Relaxed surfaces of TiW6N28Si14Li (R3)

Miller indices refer to the conventional cell with roughly a = 7.7 Å, c = 30.8 Å. A slab's termination, or an adsorbate's site, needn't be the most stable one. Unless it was free, the lattice is the bulk crystal's, which may come from another functional.

A (10-11) slab (2 Li, 56 N, 28 Si, 2 Ti and 12 W atoms, net moment 2.5 μB), relaxed in r2SCAN+rVV10 with the first 39 atoms held:
100
Lattice="7.6641 0 0 -3.8321 10.6219 0 0 0 27.5769" pbc="T T F"
Si -1.108 7.008 11.425
W 3.29 10.024 11.447
N 5.486 0.71 11.508
N 4.935 6.553 11.864
N 1.639 8.887 12.023
Si 0.555 2.503 12.06
N -1.073 3.16 12.29
N 0.548 0.856 12.424
Si 1.665 7.209 12.369
W -1.643 10.229 12.358
N 0 6.754 12.791
N 4.388 9.074 12.926
Si 3.278 2.793 12.988
N 1.609 3.354 13.199
Li 0 4.848 13.197
Si 4.381 7.4 13.301
W 1.081 10.431 13.31
N 3.267 1.102 13.351
N 2.736 6.956 13.715
Si 6 2.903 13.938
N -0.553 9.278 13.862
N 4.379 3.533 14.122
Si -0.557 7.609 14.246
Ti 3.832 10.597 14.235
N 6.015 1.253 14.289
N -2.187 7.154 14.645
N 2.171 9.473 14.799
Si 1.109 3.103 14.879
N -0.537 3.741 15.016
W 2.736 0.193 15.163
N 1.1 1.451 15.217
Si 2.19 7.795 15.153
N 0.543 7.341 15.568
N -2.727 9.674 15.74
Si 3.832 3.37 15.774
N 2.189 3.928 15.98
W 5.47 0.389 16.082
N 3.832 1.677 16.135
Si -2.739 7.993 16.083
N 3.181 8.149 7.302
Si 2.051 1.481 7.75
N 0.6 2.201 7.673
N -1.52 10.468 7.667
Ti -0.117 9.15 7.803
Si 3.086 6.582 7.939
N 1.662 5.819 8.174
Si 4.961 1.753 8.329
N -1.49 8.018 8.328
N 5.023 0.02 8.554
N 3.321 2.316 8.59
Si -1.62 6.358 8.664
W 2.739 9.322 8.692
N 4.35 6.048 9.032
Si 0.01 2.005 9.209
N 1.128 8.28 9.283
N 6.028 2.517 9.501
W -2.146 9.611 9.531
N 0.026 0.25 9.586
Si 1.083 6.514 9.568
N -0.548 6.117 10.063
Si 2.738 2.221 10.225
N 3.862 8.466 10.169
N 1.089 2.717 10.443
N 2.742 0.487 10.545
Si 3.824 6.744 10.542
W 0.57 9.849 10.503
N 2.184 6.364 10.965
Si 5.485 2.407 11.132
N -1.074 8.698 11.071
N 3.839 2.951 11.354
N 3.281 7.588 16.462
Si -1.108 3.624 16.662
N 0.004 9.88 16.677
N 4.935 4.12 16.853
W 0.587 0.598 17.013
N 6.59 1.898 17.02
Si -0.013 8.138 17.006
N -1.64 7.776 17.402
N 2.776 10.096 17.603
Si 1.704 3.889 17.687
N 0.002 4.313 17.823
W 3.354 0.825 17.992
N 1.668 2.104 18.018
Si 2.807 8.351 17.985
N 1.131 7.958 18.302
Si 4.323 3.999 18.564
N -2.218 10.287 18.638
N 2.773 4.615 18.711
W 6.055 1.061 18.81
N 4.42 2.272 18.809
Si -2.219 8.459 18.978
N 3.857 8.006 19.223
Si -0.833 4.051 19.313
Si 0.354 8.879 19.533
N 0.8 10.492 19.49
W 0.965 1.218 19.647
N 5.423 4.795 19.59
Li 3.791 6.118 19.739
N -0.44 2.496 19.909
N -1.029 8.318 20.15

A (02-21) slab (4 Li, 112 N, 56 Si, 4 Ti and 24 W atoms, net moment 2.7 μB), relaxed in r2SCAN+rVV10 with the first 75 atoms held:
200
Lattice="7.6641 0 0 -3.8321 20.8954 0 0 0 28.4511" pbc="T T F"
Si 3.832 2.723 11.786
N -0.553 8.933 11.804
N 5.477 6.671 11.889
N -0.565 11.417 12.079
Si 2.724 17.629 12.083
W -3.27 20.599 12.108
N 2.189 3.19 12.155
Si -0.554 13.137 12.259
N 2.747 19.33 12.282
N 1.103 17.06 12.359
N 6.576 0.921 12.531
Si 2.19 7.122 12.57
Ti 3.832 10.071 12.569
N -2.223 13.604 12.633
Si 6.573 2.639 12.725
N 0.543 6.562 12.824
N 2.171 8.828 12.755
N 2.183 11.269 13.017
Si -2.167 17.526 13.043
W -0.542 20.488 13.04
N 4.928 3.09 13.096
Li 3.832 15.026 13.096
Si 2.168 12.946 13.196
N -2.193 19.229 13.235
N 3.832 16.963 13.302
N 1.654 0.817 13.505
Si 4.925 7.021 13.516
W -1.096 9.99 13.519
N 0.547 13.487 13.567
Si 1.645 2.538 13.68
N 4.938 8.726 13.713
N 3.283 6.47 13.777
N 0 3.006 14.041
N 4.933 11.169 13.961
Si 0.549 17.419 13.988
W 2.189 20.4 13.97
Si 4.941 12.845 14.152
N -1.096 16.868 14.244
N 0.556 19.127 14.151
N 4.38 0.672 14.421
Si 0 6.886 14.454
W 1.638 9.89 14.453
N 3.296 13.407 14.481
Si 4.387 2.351 14.587
N 0 8.613 14.638
N 6.018 6.36 14.723
N 0 11.098 14.903
W -2.751 20.297 14.938
N 2.759 2.904 15.009
Si 3.275 17.323 14.951
Si 0 12.82 15.086
N 3.279 19.03 15.104
N 1.645 16.768 15.189
N 7.099 0.618 15.379
Si 2.724 6.83 15.383
W 4.394 9.8 15.408
N -1.643 13.286 15.455
Si 7.11 2.338 15.559
N 2.747 8.531 15.582
N 1.103 6.26 15.659
N 2.744 11.017 15.831
N 5.441 2.805 15.933
Si -1.642 17.219 15.87
Ti 0 20.168 15.869
Si 2.741 12.736 16.025
N 4.375 16.659 16.124
N -1.661 18.924 16.055
N 2.183 0.47 16.317
Si 5.497 6.727 16.343
W -0.542 9.689 16.34
Li 3.832 4.226 16.396
N 1.096 13.186 16.396
Si 2.168 2.147 16.496
N 5.471 8.43 16.535
N 3.832 6.164 16.602
N -2.428 19.308 6.626
W -1.718 20.836 7.383
N 0.698 1.248 7.514
Si -3.22 18.132 7.507
N 2.88 17.742 7.657
N 4.044 9.303 7.78
W 5.473 10.609 7.913
Si 3.7 7.704 8.131
N 4.048 11.896 8.063
Si 0.414 2.695 8.245
N 2.219 7.007 8.189
Si -0.473 17.884 8.313
W 4.887 0.057 8.38
N 6.729 3.617 8.453
N -0.45 19.646 8.495
N -2.128 17.427 8.645
N 3.331 1.263 8.695
Si 3.707 13.392 8.732
Si -1.094 7.49 8.775
W 0.545 10.532 8.834
Si 3.31 3.01 8.923
N -1.008 9.221 8.892
N 2.234 14.044 8.918
Li 0.389 5.118 9.009
N 4.939 6.976 9.094
N -1.023 11.77 9.176
Si 2.258 17.895 9.205
Ti 0.002 0.019 9.272
N 1.635 3.404 9.302
Si -1.071 13.513 9.424
N 2.192 19.65 9.431
N 6.011 1.211 9.647
W 3.257 10.419 9.637
N 0.621 17.346 9.55
Si 1.667 7.421 9.713
Si 6.028 2.958 9.845
N 4.939 13.889 9.843
N 1.641 9.158 9.886
N 0.015 6.861 10.011
N 1.653 11.635 10.172
Si -2.723 17.795 10.242
W -1.087 20.769 10.187
N 4.379 3.373 10.26
Si 1.65 13.414 10.339
N -2.735 19.525 10.378
N 3.302 17.291 10.496
N 1.099 1.085 10.631
W -1.634 10.306 10.647
Si 4.374 7.322 10.726
N 4.378 9.055 10.807
N 0.006 13.813 10.769
Si 1.089 2.79 10.879
N 2.73 6.802 10.966
N 4.373 11.463 11.077
Si 0.028 17.676 11.148
W 1.661 20.704 11.149
N -0.548 3.278 11.212
Si 4.376 13.151 11.324
N 0.013 19.418 11.326
N -1.621 17.17 11.432
N 3.831 0.992 11.579
Si -0.55 7.197 11.646
W 1.097 10.206 11.63
N 2.755 13.688 11.733
N 0.548 2.651 16.823
N 5.489 10.875 16.775
Si 1.087 17.078 16.802
W 2.772 20.082 16.852
Si -2.192 12.639 17
N -0.531 16.57 17.016
N 1.146 18.837 17.024
N 4.963 0.332 17.291
Si 0.533 6.593 17.281
W 2.19 9.597 17.312
N 3.82 13.044 17.313
Si 4.932 2.061 17.451
N -1.082 6.072 17.492
N 0.558 8.345 17.498
N 3.317 2.591 17.718
N 0.555 10.769 17.749
Si 3.904 16.929 17.837
W -2.14 19.988 17.78
Si 0.529 12.534 17.901
N 2.209 16.492 18.004
N 3.867 18.728 18.038
N -1.085 12.987 18.243
N 0.041 0.27 18.253
Si 3.345 6.469 18.313
Si 0.099 2.078 18.447
N 1.676 5.978 18.428
W 5.012 9.458 18.354
N 3.291 8.253 18.456
N 6.079 2.478 18.682
Si -1.139 16.79 18.714
N -0.981 18.564 18.749
W 0.453 19.811 18.731
N 3.289 10.646 18.751
Si 3.341 12.442 18.929
N -2.702 16.296 18.919
N 2.801 0.203 19.004
Si 5.984 6.294 19.228
N 5.949 8.09 19.22
N 1.661 12.853 19.183
N 4.41 5.784 19.339
Ti -0.057 9.426 19.274
Si 2.728 1.977 19.393
N -1.61 10.619 19.524
Si 1.403 16.931 19.456
N 1.169 2.459 19.611
W 3.084 19.858 19.658
N 0.012 16.184 19.815
Si -1.712 12.328 19.86
N 1.708 18.527 19.937
Si 0.963 6.308 19.956
Si 5.408 1.862 20.128
W 2.532 9.244 20.129
N 4.402 12.855 20.108
N -0.507 5.787 20.3
N 6.182 0.394 20.501
Si 0.845 12.114 20.505
N 3.911 2.199 20.552
N 1.691 7.693 20.601
Li -1.058 14.768 20.642
N 1.225 10.494 20.702
N -0.531 12.838 20.973

A (01-12) slab (2 Li, 56 N, 28 Si, 2 Ti and 12 W atoms, net moment 1.4 μB), relaxed in r2SCAN+rVV10 with the first 46 atoms held:
100
Lattice="7.6641 0 0 0 11.2921 0 0 0 28.8985" pbc="T T F"
Si 6.556 2.144 11.716
N 4.935 1.52 11.813
N 4.379 9.042 11.925
Li 0 10.651 11.924
Si 1.109 8.256 12.297
N 6.579 3.714 12.403
N 3.832 6.367 12.504
Si 1.665 1.766 12.604
W 0.562 4.978 12.607
N 0 1.151 12.688
N 7.128 8.699 12.776
Si 3.832 7.96 13.183
N 1.639 3.338 13.285
N 6.576 6.018 13.368
Si 4.381 1.387 13.477
W 3.29 4.6 13.467
N 2.736 0.786 13.56
N 2.189 8.298 13.672
N 4.388 2.973 14.132
Si 6.573 7.605 14.056
W 6.021 4.244 14.331
N 1.654 5.635 14.269
N 5.477 0.413 14.435
Si 7.107 1.014 14.369
N 4.928 7.927 14.543
Si 1.645 7.229 14.939
N 7.111 2.601 15.015
N 4.38 5.228 15.103
Si 2.19 0.645 15.218
W 1.081 3.862 15.226
N 0.543 0.036 15.297
N 0 7.571 15.422
Si 4.387 6.785 15.752
N 2.171 2.222 15.893
N 7.099 4.896 16.003
Si 4.925 0.273 16.093
Ti 3.832 3.466 16.078
N 3.283 10.961 16.181
N 2.759 7.19 16.318
Si 7.11 6.488 16.677
N 4.938 1.845 16.779
N 2.183 4.481 16.857
W 6.568 3.111 16.963
Si 0 11.161 16.951
N 6.018 10.579 17.054
N 5.441 6.826 17.173
N 1.356 5.39 7.046
N 6.703 3.536 7.516
Si 0.597 3.974 7.495
Si 3.352 3.52 8.193
W 2.101 6.64 8.188
N 1.701 2.973 8.37
N 0.711 7.882 8.695
N 3.366 5.147 8.887
Si 6.085 3.257 9.046
W 4.881 6.42 9.145
N 4.448 2.627 9.21
N 6.019 4.864 9.768
N 3.331 7.488 9.812
Si 0.42 9.088 9.786
Si 1.107 2.854 10.005
Ti 7.661 6.119 9.981
N 7.132 2.294 10.097
N 6.694 9.802 10.287
Si 3.305 9.097 10.543
N 1.097 4.464 10.637
N 6.002 7.127 10.699
Si 3.86 2.47 10.838
W 2.746 5.71 10.826
N 2.21 1.898 10.956
N 1.633 9.361 11.03
Si 6.006 8.725 11.381
N 3.843 4.082 11.515
N 1.091 6.715 11.587
W 5.49 5.358 11.725
Si 2.18 6.074 17.536
N 7.65 1.488 17.682
N 4.933 4.088 17.742
N 1.053 10.249 17.849
W 1.689 2.725 17.859
Si 2.63 10.742 17.85
N 0.54 6.416 17.994
N 2.773 1.142 18.406
Si 4.895 5.737 18.388
Si 5.204 10.566 18.549
N 0.005 3.717 18.665
N 3.782 9.813 18.734
W 4.292 2.371 18.781
N 3.275 6.137 18.874
Li 2.946 8.182 19.311
N 5.617 0.635 19.442
N 2.829 3.476 19.408
Si 0.056 5.385 19.357
W 6.893 2.027 19.539
N 6.037 5.73 19.708
Si 2.673 5.033 20.288
N 5.647 3.086 20.459
N 1.101 5.42 20.607
Si 5.239 4.69 20.808
N 3.851 5.117 21.479
